Relaxed crystal structures

CdGaAlSe4 (I-4), relaxed in r2SCAN+rVV10:
{"group": "I-4", "cell": {"a": 5.774, "c": 10.7}, "sites": [["Cd", "2a", 0, 0, 0], ["Ga", "2b", 0, 0, 0.5], ["Al", "2c", 0, 0.5, 0.25], ["Se", "8g", 0.2275, 0.2374, 0.6393]]}

MgCdSiS4 (I-4), relaxed in r2SCAN+rVV10:
{"group": "I-4", "cell": {"a": 5.398, "c": 10.69}, "sites": [["Cd", "2a", 0, 0, 0], ["Si", "2b", 0, 0, 0.5], ["Mg", "2c", 0, 0.5, 0.25], ["S", "8g", 0.2004, 0.2334, 0.6256]]}

CdBeSiS4 (I-4), relaxed in r2SCAN+rVV10:
{"group": "I-4", "cell": {"a": 5.426, "c": 9.488}, "sites": [["Cd", "2a", 0, 0, 0], ["Si", "2b", 0, 0, 0.5], ["Be", "2c", 0, 0.5, 0.25], ["S", "8g", 0.2317, 0.2053, 0.6389]]}

CdAlBS4 (I-4), relaxed in r2SCAN+rVV10:
{"group": "I-4", "cell": {"a": 5.346, "c": 9.366}, "sites": [["Cd", "2a", 0, 0, 0], ["B", "2b", 0, 0, 0.5], ["Al", "2c", 0, 0.5, 0.25], ["S", "8g", 0.1989, 0.2059, 0.6275]]}

CdAlBS4 (I-4), relaxed in r2SCAN+rVV10:
{"group": "I-4", "cell": {"a": 5.622, "c": 8.967}, "sites": [["Cd", "2a", 0, 0, 0], ["Al", "2b", 0, 0, 0.5], ["B", "2c", 0, 0.5, 0.25], ["S", "8g", 0.2689, 0.1914, 0.6441]]}

MgCdSiS4 (I-4), relaxed in r2SCAN+rVV10:
{"group": "I-4", "cell": {"a": 5.9, "c": 9.509}, "sites": [["Cd", "2a", 0, 0, 0], ["Mg", "2b", 0, 0, 0.5], ["Si", "2c", 0, 0.5, 0.25], ["S", "8g", 0.2712, 0.2162, 0.6409]]}

SrCdSiS4 (I-4), relaxed in r2SCAN+rVV10:
{"group": "I-4", "cell": {"a": 6.569, "c": 7.603}, "sites": [["Sr", "2a", 0, 0, 0], ["Si", "2b", 0, 0, 0.5], ["Cd", "2c", 0, 0.5, 0.25], ["S", "8g", 0.1813, 0.1971, 0.6577]]}
